Relaxed structures from a DFT study of Nb on Mo's site at the 1/2⟨111⟩ edge dislocation in Mo (Im-3m)

They can include metastable forms and reference structures, such as a clean host or a free molecule. Learned potentials proposed many of the starting structures, and made any amorphous part.

The defect in the dipole's cell (Mo608Nb), relaxed in PBEsol with the first 429 atoms held:
609
Lattice="39.4671 0 0 0.48 30.9928 -2.5555 0 0 7.6665" pbc="T T T"
Mo 0.737 15.525 -1.279
Mo 19.166 15.548 -1.276
Mo 3.352 15.666 -1.283
Mo 16.553 15.688 -1.271
Mo 5.978 15.79 -1.285
Mo 13.926 15.808 -1.269
Mo 8.623 15.868 -1.281
Mo 11.278 15.875 -1.274
Mo 0.596 20.058 -1.292
Mo 3.249 20.169 -1.292
Mo 16.651 20.191 -1.264
Mo 5.921 20.255 -1.288
Mo 8.605 20.305 -1.281
Mo 11.294 20.31 -1.274
Mo 13.979 20.27 -1.267
Mo 39.84 24.508 -1.276
Mo 3.116 24.606 -1.279
Mo 16.776 24.633 -1.279
Mo 5.853 24.684 -1.278
Mo 8.585 24.732 -1.278
Mo 11.314 24.739 -1.277
Mo 14.043 24.704 -1.277
Mo 36.798 28.696 -1.271
Mo 39.632 28.833 -1.274
Mo 19.711 28.874 -1.284
Mo 2.982 28.958 -1.275
Mo 16.897 29.002 -1.282
Mo 5.782 29.067 -1.276
Mo 8.563 29.141 -1.276
Mo 14.105 29.103 -1.283
Mo 11.332 29.156 -1.281
Mo 7.921 9.15 -0.061
Mo 0.536 0.027 -0.001
Mo 17.433 0.123 -0.001
Mo 3.369 0.162 -0.002
Mo 6.193 0.287 -0.003
Mo 14.602 0.259 -0.001
Mo 8.998 0.365 -0.001
Mo 11.792 0.355 -0.001
Mo 26 4.092 0.002
Mo 28.751 4.053 -0.001
Mo 31.499 4.063 -0.003
Mo 34.255 4.121 -0.004
Mo 23.237 4.174 0.003
Mo 37.024 4.211 -0.005
Mo 0.342 4.321 -0.009
Mo 20.457 4.281 0.006
Mo 3.151 4.448 -0.015
Mo 17.654 4.41 0.012
Mo 6.005 4.602 -0.018
Mo 14.806 4.567 0.015
Mo 11.882 4.737 0
Mo 8.942 4.756 -0.001
Mo 26.061 8.509 -0.007
Mo 28.769 8.474 -0.003
Mo 31.477 8.481 0.001
Mo 34.185 8.527 0.005
Mo 23.36 8.578 -0.009
Mo 36.887 8.604 0.007
Mo 20.668 8.673 -0.008
Mo 39.581 8.703 0.005
Mo 2.783 8.817 0
Mo 17.996 8.785 -0.003
Mo 15.368 8.926 0.015
Mo 5.402 8.957 -0.021
Mo 10.372 9.237 0.008
Mo 36.768 13.08 0.011
Mo 20.845 13.179 -0.012
Mo 39.395 13.207 0.009
Mo 2.541 13.349 0.006
Mo 18.233 13.32 -0.008
Mo 5.145 13.5 0.004
Mo 15.631 13.474 -0.004
Mo 7.76 13.626 0.002
Mo 13.021 13.609 -0.001
Mo 10.391 13.67 0
Mo 39.271 17.75 -0.011
Mo 2.426 17.883 -0.013
Mo 5.066 17.995 -0.012
Mo 15.719 17.981 0.014
Mo 7.724 18.072 -0.007
Mo 10.396 18.096 0.002
Mo 13.065 18.064 0.01
Mo 39.064 22.264 -0.007
Mo 2.286 22.367 -0.008
Mo 15.813 22.448 0.007
Mo 4.986 22.452 -0.007
Mo 7.693 22.509 -0.004
Mo 10.401 22.529 0.001
Mo 13.109 22.507 0.004
Mo 38.8 26.642 0.008
Mo 2.124 26.756 0.004
Mo 4.898 26.854 0.002
Mo 7.657 26.924 0.001
Mo 10.407 26.95 0
Mo 13.156 26.926 -0.003
Mo 15.914 26.857 -0.004
Mo 35.763 30.797 -0.001
Mo 21.696 30.924 -0.001
Mo 38.594 30.931 -0.001
Mo 12.836 9.119 0.058
Mo 4.847 6.682 1.25
Mo 7.726 6.818 1.226
Mo 30.587 1.847 1.276
Mo 25.041 1.926 1.281
Mo 27.819 1.855 1.279
Mo 33.362 1.905 1.274
Mo 22.242 2.038 1.281
Mo 36.157 2.006 1.274
Mo 38.969 2.127 1.272
Mo 19.421 2.17 1.283
Mo 2.33 2.26 1.269
Mo 16.58 2.319 1.285
Mo 5.179 2.408 1.269
Mo 8.033 2.543 1.271
Mo 13.721 2.477 1.281
Mo 10.875 2.571 1.279
Mo 25.12 6.316 1.276
Mo 27.85 6.268 1.276
Mo 30.578 6.262 1.276
Mo 33.309 6.298 1.277
Mo 22.385 6.396 1.278
Mo 36.044 6.367 1.277
Mo 19.643 6.496 1.283
Mo 38.785 6.46 1.275
Mo 2.066 6.567 1.267
Mo 16.886 6.612 1.296
Mo 14.068 6.742 1.31
Mo 11.056 6.852 1.3
Mo 27.882 10.699 1.27
Mo 30.571 10.69 1.277
Mo 33.258 10.725 1.284
Mo 22.534 10.842 1.262
Mo 25.2 10.752 1.264
Mo 35.934 10.801 1.29
Mo 38.594 10.906 1.29
Mo 1.764 11.03 1.288
Mo 19.887 10.957 1.265
Mo 17.268 11.093 1.27
Mo 4.369 11.178 1.281
Mo 14.681 11.264 1.281
Mo 6.945 11.353 1.271
Mo 12.107 11.42 1.286
Mo 9.524 11.462 1.274
Mo 38.463 15.43 1.279
Mo 1.608 15.573 1.275
Mo 17.425 15.642 1.284
Mo 4.225 15.71 1.271
Mo 6.857 15.822 1.271
Mo 14.804 15.772 1.287
Mo 9.509 15.879 1.276
Mo 12.163 15.86 1.284
Mo 1.477 20.097 1.264
Mo 4.138 20.201 1.263
Mo 14.872 20.248 1.29
Mo 6.814 20.276 1.27
Mo 9.502 20.311 1.276
Mo 12.19 20.302 1.284
Mo 1.288 24.542 1.279
Mo 4.029 24.635 1.277
Mo 6.765 24.704 1.276
Mo 9.495 24.739 1.278
Mo 12.223 24.732 1.278
Mo 14.953 24.684 1.278
Mo 37.745 28.743 1.284
Mo 1.106 28.876 1.282
Mo 3.917 28.997 1.28
Mo 17.833 28.961 1.272
Mo 6.712 29.097 1.28
Mo 12.255 29.145 1.275
Mo 15.033 29.074 1.272
Mo 9.486 29.154 1.278
Mo 37.95 4.246 2.55
Mo 1.275 4.361 2.545
Mo 4.096 4.495 2.539
Mo 6.971 4.659 2.537
Mo 26.964 8.493 2.55
Mo 21.564 8.639 2.547
Mo 24.26 8.552 2.547
Mo 6.254 9.014 2.521
Mo 8.748 9.203 2.507
Mo 19.102 13.271 2.546
Mo 0.676 17.796 2.544
Mo 3.303 17.923 2.542
Mo 5.95 18.025 2.544
Mo 0.491 22.3 2.548
Mo 3.185 22.398 2.547
Mo 5.887 22.475 2.549
Mo 1.48 0.072 2.554
Mo 18.378 0.075 2.554
Mo 4.312 0.206 2.554
Mo 15.544 0.216 2.554
Mo 7.13 0.321 2.553
Mo 12.727 0.331 2.556
Mo 9.93 0.373 2.554
Mo 24.16 4.143 2.558
Mo 26.917 4.074 2.557
Mo 29.666 4.051 2.554
Mo 32.417 4.078 2.552
Mo 35.176 4.148 2.552
Mo 21.386 4.243 2.561
Mo 18.592 4.365 2.566
Mo 15.761 4.51 2.57
Mo 12.871 4.684 2.567
Mo 9.923 4.78 2.555
Mo 29.671 8.472 2.554
Mo 32.38 8.492 2.558
Mo 35.087 8.55 2.561
Mo 37.787 8.635 2.562
Mo 1.008 8.739 2.56
Mo 18.882 8.746 2.551
Mo 3.665 8.86 2.552
Mo 16.235 8.876 2.562
Mo 13.665 9.045 2.599
Mo 11.18 9.222 2.593
Mo 35.006 13.008 2.566
Mo 37.646 13.12 2.566
Mo 0.801 13.253 2.564
Mo 3.409 13.399 2.561
Mo 16.498 13.422 2.551
Mo 6.015 13.547 2.559
Mo 13.892 13.569 2.553
Mo 8.635 13.652 2.557
Mo 11.269 13.661 2.556
Mo 16.6 17.945 2.569
Mo 13.952 18.041 2.567
Mo 8.614 18.086 2.55
Mo 11.287 18.092 2.56
Mo 16.712 22.421 2.562
Mo 8.596 22.52 2.553
Mo 11.304 22.526 2.557
Mo 14.012 22.491 2.56
Mo 39.732 26.682 2.562
Mo 3.05 26.791 2.558
Mo 16.837 26.826 2.55
Mo 5.819 26.882 2.557
Mo 8.574 26.938 2.556
Mo 11.323 26.948 2.554
Mo 14.074 26.907 2.552
Mo 36.706 30.841 2.555
Mo 39.539 30.976 2.555
Mo 28.742 1.844 3.833
Mo 25.969 1.896 3.836
Mo 31.511 1.86 3.83
Mo 34.292 1.935 3.829
Mo 23.177 1.997 3.836
Mo 37.092 2.045 3.829
Mo 20.364 2.124 3.837
Mo 0.443 2.17 3.827
Mo 3.277 2.308 3.824
Mo 17.53 2.267 3.84
Mo 14.674 2.425 3.839
Mo 6.132 2.458 3.825
Mo 8.98 2.568 3.826
Mo 11.822 2.555 3.837
Mo 26.031 6.296 3.831
Mo 28.759 6.262 3.831
Mo 31.488 6.269 3.831
Mo 34.22 6.318 3.832
Mo 23.297 6.366 3.832
Mo 36.957 6.397 3.832
Mo 0.233 6.494 3.828
Mo 20.558 6.461 3.835
Mo 2.987 6.605 3.816
Mo 17.809 6.572 3.845
Mo 5.788 6.724 3.801
Mo 8.73 6.847 3.791
Mo 26.093 10.73 3.821
Mo 28.778 10.691 3.827
Mo 31.467 10.697 3.834
Mo 34.152 10.747 3.842
Mo 23.421 10.809 3.817
Mo 36.823 10.834 3.845
Mo 20.767 10.916 3.819
Mo 39.476 10.945 3.845
Mo 18.138 11.045 3.824
Mo 2.636 11.076 3.842
Mo 5.231 11.236 3.833
Mo 15.54 11.203 3.832
Mo 7.805 11.399 3.826
Mo 12.967 11.376 3.841
Mo 10.387 11.468 3.835
Mo 39.334 15.478 3.833
Mo 2.48 15.62 3.828
Mo 18.296 15.595 3.837
Mo 15.679 15.732 3.841
Mo 5.101 15.752 3.825
Mo 7.739 15.848 3.828
Mo 13.045 15.837 3.841
Mo 10.394 15.881 3.835
Mo 39.184 20.016 3.82
Mo 2.362 20.134 3.819
Mo 5.028 20.23 3.821
Mo 15.762 20.221 3.846
Mo 7.709 20.293 3.827
Mo 10.398 20.313 3.834
Mo 13.085 20.288 3.841
Mo 38.925 24.473 3.838
Mo 2.202 24.575 3.833
Mo 4.942 24.661 3.832
Mo 7.675 24.72 3.832
Mo 10.405 24.741 3.833
Mo 13.133 24.72 3.833
Mo 15.864 24.66 3.832
Mo 38.689 28.789 3.839
Mo 2.045 28.918 3.836
Mo 18.771 28.919 3.827
Mo 4.851 29.034 3.835
Mo 15.964 29.04 3.828
Mo 7.638 29.122 3.835
Mo 13.179 29.128 3.829
Mo 10.409 29.159 3.832
Mo 15.018 6.695 3.86
Mo 12.106 6.833 3.881
Mo 19.324 0.027 5.11
Mo 2.425 0.117 5.11
Mo 5.254 0.248 5.109
Mo 16.488 0.17 5.109
Mo 8.065 0.348 5.109
Mo 13.663 0.298 5.111
Mo 10.86 0.369 5.109
Mo 25.081 4.116 5.113
Mo 27.834 4.061 5.111
Mo 30.582 4.054 5.108
Mo 33.335 4.097 5.107
Mo 22.313 4.207 5.115
Mo 36.099 4.179 5.106
Mo 19.526 4.322 5.119
Mo 38.878 4.283 5.103
Mo 2.211 4.403 5.099
Mo 5.047 4.546 5.093
Mo 16.71 4.458 5.126
Mo 13.843 4.626 5.127
Mo 7.948 4.712 5.099
Mo 10.895 4.772 5.108
Mo 25.16 8.528 5.103
Mo 27.866 8.482 5.106
Mo 30.574 8.474 5.11
Mo 33.283 8.508 5.114
Mo 22.462 8.607 5.102
Mo 35.988 8.576 5.117
Mo 19.774 8.708 5.104
Mo 38.685 8.668 5.117
Mo 1.898 8.776 5.114
Mo 17.114 8.829 5.112
Mo 4.54 8.907 5.101
Mo 14.512 8.981 5.139
Mo 7.095 9.082 5.061
Mo 9.574 9.234 5.087
Mo 35.888 13.042 5.121
Mo 19.972 13.224 5.099
Mo 38.521 13.163 5.121
Mo 1.672 13.3 5.119
Mo 4.277 13.45 5.115
Mo 17.365 13.37 5.104
Mo 14.762 13.523 5.107
Mo 6.886 13.59 5.114
Mo 12.146 13.64 5.111
Mo 9.513 13.667 5.112
Mo 38.4 17.703 5.101
Mo 1.55 17.84 5.099
Mo 17.478 17.906 5.124
Mo 4.184 17.96 5.098
Mo 14.837 18.013 5.123
Mo 6.836 18.051 5.101
Mo 9.504 18.094 5.109
Mo 12.177 18.081 5.118
Mo 1.388 22.334 5.103
Mo 4.085 22.426 5.103
Mo 6.79 22.494 5.105
Mo 9.499 22.527 5.11
Mo 12.207 22.519 5.113
Mo 14.913 22.471 5.117
Mo 37.864 26.6 5.121
Mo 1.196 26.72 5.116
Mo 3.974 26.824 5.113
Mo 17.761 26.792 5.105
Mo 6.739 26.905 5.112
Mo 9.491 26.947 5.111
Mo 12.239 26.94 5.108
Mo 14.993 26.884 5.107
Mo 34.821 30.755 5.111
Mo 37.65 30.886 5.111
Mo 20.75 30.972 5.11
Mo 12.011 9.179 5.168
Mo 6.746 6.771 6.35
Mo 29.665 1.842 6.388
Mo 26.895 1.872 6.391
Mo 32.435 1.88 6.385
Mo 24.11 1.959 6.391
Mo 35.223 1.969 6.385
Mo 21.304 2.08 6.392
Mo 38.03 2.085 6.383
Mo 1.385 2.214 6.382
Mo 18.477 2.218 6.394
Mo 4.227 2.357 6.38
Mo 15.628 2.372 6.396
Mo 7.084 2.505 6.384
Mo 12.77 2.521 6.391
Mo 9.927 2.575 6.386
Mo 24.209 6.34 6.387
Mo 26.94 6.28 6.386
Mo 29.668 6.26 6.387
Mo 32.398 6.281 6.387
Mo 35.132 6.341 6.387
Mo 21.472 6.427 6.389
Mo 37.871 6.428 6.387
Mo 1.149 6.53 6.381
Mo 18.727 6.533 6.397
Mo 3.913 6.644 6.367
Mo 15.956 6.653 6.412
Mo 13.098 6.794 6.433
Mo 9.837 6.851 6.375
Mo 26.987 10.712 6.378
Mo 29.674 10.688 6.385
Mo 32.363 10.709 6.392
Mo 24.31 10.779 6.374
Mo 35.044 10.772 6.399
Mo 21.649 10.878 6.373
Mo 37.71 10.868 6.401
Mo 0.888 10.987 6.401
Mo 19.011 11 6.377
Mo 3.505 11.125 6.396
Mo 16.403 11.146 6.383
Mo 6.089 11.297 6.385
Mo 13.826 11.325 6.396
Mo 8.665 11.438 6.381
Mo 11.248 11.452 6.396
Mo 37.592 15.383 6.391
Mo 29.694 19.533 -1.282
Mo 27.113 19.622 -1.281
Mo 32.282 19.585 -1.272
Mo 24.54 19.802 -1.273
Mo 34.852 19.755 -1.281
Mo 37.442 19.924 -1.289
Mo 21.939 19.955 -1.268
Mo 19.307 20.082 -1.265
Mo 31.28 24.148 -1.251
Mo 27.92 24.221 -1.297
Mo 25.041 24.312 -1.302
Mo 22.26 24.426 -1.29
Mo 37.084 24.399 -1.263
Mo 19.514 24.537 -1.281
Mo 31.091 28.434 -1.275
Mo 28.246 28.455 -1.283
Mo 33.938 28.538 -1.273
Mo 25.389 28.585 -1.284
Mo 22.537 28.735 -1.286
Mo 34.272 24.273 -1.249
Mo 28.784 12.908 -0.007
Mo 31.458 12.914 0.003
Mo 26.12 12.961 -0.013
Mo 34.122 12.974 0.009
Mo 23.472 13.055 -0.015
Mo 28.809 17.338 0.001
Mo 31.44 17.343 -0.002
Mo 26.186 17.442 -0.001
Mo 34.063 17.445 -0.005
Mo 23.579 17.581 0.004
Mo 36.667 17.599 -0.007
Mo 20.973 17.729 0.008
Mo 18.354 17.863 0.012
Mo 28.918 21.8 -0.045
Mo 31.349 21.782 0.034
Mo 26.424 21.969 -0.032
Mo 33.836 21.977 0.033
Mo 23.842 22.127 -0.003
Mo 36.415 22.14 0.002
Mo 21.192 22.252 0.003
Mo 18.508 22.359 0.007
Mo 30.139 26.226 0.001
Mo 27.18 26.339 -0.014
Mo 33.086 26.33 0.011
Mo 24.299 26.498 -0.017
Mo 35.973 26.505 0.013
Mo 21.476 26.635 -0.011
Mo 18.686 26.755 -0.007
Mo 30.145 30.629 -0.001
Mo 27.345 30.675 -0.003
Mo 32.944 30.678 0
Mo 24.525 30.789 -0.001
Mo 28.961 24.167 1.249
Mo 25.982 24.272 1.246
Mo 27.909 15.145 1.27
Mo 30.564 15.118 1.277
Mo 25.269 15.23 1.268
Mo 33.215 15.176 1.284
Mo 35.848 15.289 1.283
Mo 22.648 15.359 1.271
Mo 20.037 15.5 1.277
Mo 30.56 19.531 1.274
Mo 27.976 19.588 1.268
Mo 33.14 19.637 1.28
Mo 25.399 19.743 1.279
Mo 35.711 19.817 1.272
Mo 22.809 19.909 1.286
Mo 20.187 20.042 1.289
Mo 38.312 19.971 1.265
Mo 17.539 20.157 1.291
Mo 32.318 24.176 1.324
Mo 35.219 24.319 1.301
Mo 23.18 24.388 1.26
Mo 38.005 24.437 1.286
Mo 20.427 24.501 1.272
Mo 17.688 24.602 1.276
Mo 29.194 28.436 1.273
Mo 26.341 28.538 1.274
Mo 32.036 28.455 1.282
Mo 34.89 28.588 1.283
Mo 23.484 28.687 1.269
Mo 20.649 28.83 1.27
Mo 27.006 12.936 2.545
Mo 24.353 13.021 2.541
Mo 21.719 13.136 2.542
Mo 34.932 17.494 2.549
Mo 37.534 17.65 2.547
Mo 29.737 21.772 2.516
Mo 27.254 21.903 2.488
Mo 24.711 22.079 2.542
Mo 25.248 26.449 2.536
Mo 22.412 26.592 2.542
Mo 19.614 26.716 2.547
Mo 29.675 12.905 2.552
Mo 32.348 12.927 2.561
Mo 29.683 17.332 2.555
Mo 27.054 17.394 2.554
Mo 32.316 17.368 2.551
Mo 24.447 17.532 2.557
Mo 21.842 17.68 2.562
Mo 19.229 17.82 2.566
Mo 32.18 21.836 2.605
Mo 34.686 22.039 2.575
Mo 22.079 22.213 2.558
Mo 37.295 22.186 2.552
Mo 19.405 22.324 2.561
Mo 31.116 26.241 2.553
Mo 28.168 26.287 2.551
Mo 34.056 26.39 2.57
Mo 36.919 26.553 2.568
Mo 28.281 30.65 2.554
Mo 31.077 30.636 2.554
Mo 25.468 30.745 2.554
Mo 33.88 30.712 2.556
Mo 22.637 30.879 2.554
Mo 28.793 15.126 3.828
Mo 31.448 15.131 3.835
Mo 26.147 15.196 3.823
Mo 34.096 15.207 3.84
Mo 23.52 15.313 3.826
Mo 36.721 15.334 3.838
Mo 20.907 15.453 3.831
Mo 28.839 19.548 3.819
Mo 31.422 19.551 3.832
Mo 26.259 19.685 3.828
Mo 33.997 19.692 3.834
Mo 23.675 19.855 3.838
Mo 36.574 19.873 3.824
Mo 21.065 20 3.844
Mo 18.424 20.12 3.846
Mo 26.943 24.241 3.782
Mo 30.118 24.155 3.831
Mo 24.106 24.351 3.81
Mo 21.343 24.464 3.826
Mo 18.6 24.57 3.831
Mo 30.143 28.429 3.833
Mo 27.294 28.492 3.829
Mo 32.986 28.491 3.837
Mo 24.434 28.637 3.825
Mo 35.843 28.641 3.84
Mo 21.592 28.783 3.825
Mo 33.309 24.221 3.871
Mo 36.157 24.36 3.853
Nb 28.101 21.873 5.044
Mo 27.895 12.92 5.102
Mo 30.567 12.905 5.111
Mo 33.235 12.949 5.119
Mo 25.235 12.988 5.097
Mo 22.595 13.096 5.097
Mo 30.563 17.329 5.11
Mo 27.93 17.362 5.111
Mo 33.191 17.402 5.107
Mo 25.313 17.479 5.111
Mo 35.8 17.546 5.104
Mo 22.711 17.632 5.116
Mo 20.101 17.775 5.121
Mo 30.569 21.741 5.112
Mo 25.557 22.023 5.086
Mo 35.55 22.091 5.12
Mo 22.964 22.17 5.111
Mo 38.177 22.227 5.106
Mo 20.298 22.289 5.116
Mo 17.611 22.391 5.118
Mo 29.161 26.247 5.11
Mo 32.104 26.276 5.115
Mo 26.205 26.396 5.091
Mo 35.019 26.449 5.125
Mo 23.352 26.547 5.095
Mo 20.543 26.677 5.101
Mo 29.214 30.634 5.11
Mo 26.407 30.707 5.109
Mo 32.009 30.652 5.111
Mo 23.582 30.833 5.11
Mo 33.012 21.901 5.161
Mo 29.678 15.119 6.385
Mo 32.333 15.148 6.392
Mo 27.027 15.166 6.38
Mo 34.973 15.246 6.395
Mo 24.395 15.273 6.38
Mo 21.777 15.405 6.384
